Relaxed surfaces of MnB2 (Pnma)

Miller indices refer to the conventional cell with roughly a = 4.8 Å, b = 4.8 Å, c = 3.8 Å. A slab's termination, or an adsorbate's site, needn't be the most stable one. Unless it was free, the lattice is the bulk crystal's, which may come from another functional.

A (100) slab (24 B and 12 Mn atoms, net moment 11.5 μB), relaxed in r2SCAN:
36
Lattice="3.86 0 0 0 4.8018 0 0 0 27.8069" pbc="T T F"
B 0.474 0.386 7.345
B 0.474 2.015 7.345
Mn 2.364 1.2 7.775
Mn 1.453 3.601 8.027
B 3.367 2.765 8.594
B 3.367 4.438 8.594
B 1.535 0.349 9.594
B 1.535 2.052 9.594
Mn 3.407 1.2 10.197
Mn 0.461 3.601 10.361
B 2.356 2.747 11.042
B 2.356 4.456 11.042
B 0.415 0.341 11.964
B 0.415 2.06 11.964
Mn 2.395 1.2 12.612
Mn 1.472 3.601 12.785
B 3.45 2.744 13.436
B 3.45 4.459 13.436
B 1.52 0.343 14.371
B 1.52 2.058 14.371
Mn 3.402 1.2 15.022
Mn 0.465 3.601 15.195
B 2.345 2.742 15.842
B 2.345 4.461 15.842
B 0.426 0.346 16.765
B 0.426 2.055 16.765
Mn 2.391 1.2 17.446
Mn 1.477 3.601 17.61
B 3.465 2.75 18.212
B 3.465 4.453 18.212
B 1.437 0.364 19.213
B 1.437 2.037 19.213
Mn 3.383 1.2 19.78
Mn 0.435 3.601 20.032
B 2.404 2.787 20.461
B 2.404 4.416 20.461

A (101) slab (32 B and 16 Mn atoms, net moment 17.1 μB), relaxed in r2SCAN:
48
Lattice="4.8018 0 0 0 6.1766 0 0 0 26.0605" pbc="T T F"
B 0.354 2.631 7.682
B 2.047 2.631 7.682
Mn 1.2 4.506 8.03
B 2.765 5.764 8.103
B 4.437 5.764 8.103
Mn 3.601 1.486 8.213
Mn 1.2 0.812 8.725
Mn 3.601 3.963 8.841
B 0.232 2.553 9.444
B 2.168 2.553 9.444
B 0.332 5.315 9.838
B 2.069 5.315 9.838
B 2.734 0.801 10.189
B 4.469 0.801 10.189
B 2.749 3.41 10.888
B 4.454 3.41 10.888
Mn 1.2 2.074 11.14
Mn 3.601 5.304 11.208
Mn 1.2 4.599 11.805
Mn 3.601 1.642 11.961
B 0.335 0.333 12.256
B 2.066 0.333 12.256
B 0.333 2.92 12.889
B 2.068 2.92 12.889
B 2.734 4.609 13.171
B 4.469 4.609 13.171
B 2.736 1.019 13.804
B 4.467 1.019 13.804
Mn 1.2 5.886 14.1
Mn 3.601 2.929 14.256
Mn 1.2 2.225 14.853
Mn 3.601 5.455 14.921
B 0.348 4.119 15.172
B 2.053 4.119 15.172
B 0.333 0.551 15.872
B 2.068 0.551 15.872
B 2.733 2.214 16.223
B 4.47 2.214 16.223
B 2.633 4.976 16.617
B 4.569 4.976 16.617
Mn 1.2 3.566 17.22
Mn 3.601 0.54 17.335
Mn 1.2 6.043 17.848
B 0.364 1.765 17.958
B 2.036 1.765 17.958
Mn 3.601 3.023 18.031
B 2.755 4.897 18.379
B 4.448 4.897 18.379

A (210) slab (40 B and 20 Mn atoms, net moment 23.9 μB), relaxed in r2SCAN:
60
Lattice="3.86 0 0 0 10.7462 0 0 0 23.9065" pbc="T T F"
Mn 1.282 0.876 7.218
Mn 0.648 6.249 7.218
B 2.693 5.16 7.498
B 3.097 10.533 7.498
B 3.187 1.385 7.89
B 0.406 2.627 7.85
B 0.32 4.301 7.899
B 2.603 6.758 7.89
B 1.524 8 7.85
B 1.61 9.674 7.899
Mn 2.314 3.266 8.104
Mn 3.476 8.639 8.104
B 1.479 1.734 9.336
Mn 1.495 5.327 9.345
B 0.451 7.107 9.336
Mn 0.435 10.7 9.345
B 3.421 4.303 9.556
B 2.369 9.676 9.556
B 1.547 3.282 10.103
B 0.383 8.655 10.103
Mn 3.385 2.194 10.228
Mn 2.405 7.568 10.228
B 2.312 0.451 10.309
B 3.478 5.824 10.309
B 0.416 0.632 11.437
B 1.514 6.005 11.437
Mn 0.464 4.256 11.505
Mn 1.466 9.629 11.505
B 2.355 3.199 11.717
B 3.435 8.572 11.717
B 0.425 2.174 12.189
B 1.505 7.547 12.189
Mn 2.394 1.117 12.402
Mn 3.396 6.49 12.402
B 2.346 4.741 12.47
B 3.444 10.114 12.47
B 0.382 4.922 13.597
B 1.548 10.295 13.597
Mn 1.455 3.179 13.678
Mn 0.475 8.552 13.678
B 3.477 2.091 13.804
B 2.313 7.464 13.804
B 1.491 1.07 14.35
B 0.439 6.444 14.35
Mn 3.425 0.047 14.562
B 3.409 3.639 14.57
Mn 2.365 5.42 14.562
B 2.381 9.012 14.57
Mn 0.384 2.107 15.803
Mn 1.546 7.48 15.803
B 2.25 1.072 16.008
B 1.257 3.988 16.017
B 3.54 6.445 16.008
B 0.673 9.361 16.017
B 2.336 2.746 16.056
B 3.454 8.12 16.056
B 0.763 0.213 16.408
B 1.167 5.586 16.408
Mn 3.212 4.497 16.689
Mn 2.578 9.87 16.689

A (301) slab (56 B and 28 Mn atoms, net moment 26.5 μB), relaxed in r2SCAN:
84
Lattice="4.8018 0 0 0 12.5437 0 0 0 23.6933" pbc="T T F"
Mn 3.601 4.384 6.968
Mn 1.2 11.869 7.029
B 0.372 9.961 7.368
B 2.029 9.961 7.368
B 2.788 6.34 7.493
B 4.415 6.34 7.493
B 0.378 2.969 7.679
B 2.023 2.969 7.679
Mn 1.2 4.894 7.672
Mn 3.601 11.182 7.699
B 2.779 0.523 7.801
B 4.424 0.523 7.801
Mn 1.2 8.298 8.482
Mn 3.601 2.201 8.741
Mn 1.2 1.312 8.856
B 2.69 4.067 8.915
B 4.513 4.067 8.915
B 2.762 9.588 8.908
B 4.44 9.588 8.908
B 0.384 6.351 8.985
B 2.017 6.351 8.985
Mn 3.601 7.555 9.061
B 0.331 11.886 9.087
B 2.07 11.886 9.087
B 2.739 0.693 10.14
B 4.463 0.693 10.14
Mn 1.2 4.874 10.211
B 0.331 2.785 10.281
B 2.07 2.785 10.281
Mn 3.601 11.199 10.256
Mn 1.2 10.286 10.369
B 0.337 8.295 10.502
B 2.064 8.295 10.502
B 2.759 6.145 10.573
B 4.444 6.145 10.573
Mn 3.601 4.094 10.719
B 2.732 9.619 11.549
B 4.47 9.619 11.549
Mn 1.2 1.326 11.574
Mn 3.601 7.664 11.726
B 0.344 11.792 11.708
B 2.057 11.792 11.708
B 2.745 2.605 11.985
B 4.458 2.605 11.985
Mn 1.2 6.734 11.967
Mn 3.601 0.527 12.12
B 0.332 4.778 12.144
B 2.069 4.778 12.144
Mn 1.2 10.303 12.974
B 0.358 8.252 13.12
B 2.043 8.252 13.12
B 2.738 6.103 13.192
B 4.464 6.103 13.192
Mn 3.601 4.112 13.325
Mn 1.2 3.198 13.437
B 2.732 11.612 13.412
B 4.471 11.612 13.412
Mn 3.601 9.523 13.482
B 0.339 1.161 13.553
B 2.062 1.161 13.553
B 2.732 2.511 14.607
B 4.471 2.511 14.607
Mn 1.2 6.842 14.632
B 2.785 8.046 14.708
B 4.418 8.046 14.708
Mn 3.601 0.542 14.837
B 0.361 4.81 14.785
B 2.039 4.81 14.785
B 0.289 10.331 14.779
B 2.112 10.331 14.779
Mn 1.2 12.196 14.952
Mn 3.601 6.1 15.211
B 0.378 1.331 15.893
B 2.023 1.331 15.893
Mn 1.2 3.216 15.994
Mn 3.601 9.503 16.021
B 2.779 11.429 16.014
B 4.424 11.429 16.014
B 0.387 8.058 16.2
B 2.014 8.058 16.2
B 2.773 4.437 16.325
B 4.43 4.437 16.325
Mn 3.601 2.528 16.664
Mn 1.2 10.013 16.725

A (102) slab (48 B and 24 Mn atoms, net moment 25.3 μB), relaxed in r2SCAN:
72
Lattice="4.8018 0 0 0 10.3877 0 0 0 24.1164" pbc="T T F"
Mn 3.601 6.801 7.112
Mn 3.601 9.379 7.127
B 2.765 4.983 7.673
B 4.438 4.983 7.673
B 0.364 0.191 7.813
B 2.037 0.191 7.813
Mn 1.2 3.765 7.809
Mn 1.2 6.311 8.024
B 0.254 8.089 7.99
B 2.147 8.089 7.99
B 0.316 1.941 8.195
B 2.085 1.941 8.195
Mn 3.601 0.886 8.93
Mn 3.601 3.476 8.897
B 2.717 9.368 9.128
B 4.485 9.368 9.128
B 2.698 6.715 9.388
B 4.505 6.715 9.388
B 0.33 4.999 9.475
B 2.071 4.999 9.475
Mn 1.2 0.432 9.753
Mn 1.2 8.189 9.834
B 0.126 2.207 9.968
B 2.275 2.207 9.968
Mn 3.601 8.054 10.731
Mn 3.601 5.436 10.771
B 2.735 3.561 10.977
B 4.468 3.561 10.977
B 2.724 0.782 11.108
B 4.479 0.782 11.108
B 0.34 9.485 11.275
B 2.061 9.485 11.275
B 0.333 6.869 11.415
B 2.067 6.869 11.415
Mn 1.2 2.316 11.632
Mn 1.2 4.922 11.571
Mn 3.601 2.161 12.484
Mn 3.601 9.943 12.545
B 2.734 7.996 12.702
B 4.468 7.996 12.702
B 2.741 5.379 12.842
B 4.462 5.379 12.842
B 0.323 3.694 13.009
B 2.078 3.694 13.009
B 0.334 0.915 13.14
B 2.067 0.915 13.14
Mn 1.2 9.429 13.345
Mn 1.2 6.811 13.386
B 2.527 2.269 14.149
B 4.676 2.269 14.149
Mn 3.601 6.675 14.282
Mn 3.601 4.044 14.363
B 2.731 9.865 14.641
B 4.472 9.865 14.641
B 0.297 8.149 14.728
B 2.104 8.149 14.728
B 0.316 5.496 14.988
B 2.084 5.496 14.988
Mn 1.2 1 15.219
Mn 1.2 3.591 15.186
B 2.717 2.535 15.922
B 4.486 2.535 15.922
B 2.655 6.775 16.126
B 4.548 6.775 16.126
Mn 3.601 8.554 16.092
Mn 3.601 0.712 16.308
B 2.765 4.286 16.303
B 4.438 4.286 16.303
B 0.364 9.882 16.443
B 2.037 9.882 16.443
Mn 1.2 5.486 16.989
Mn 1.2 8.064 17.004
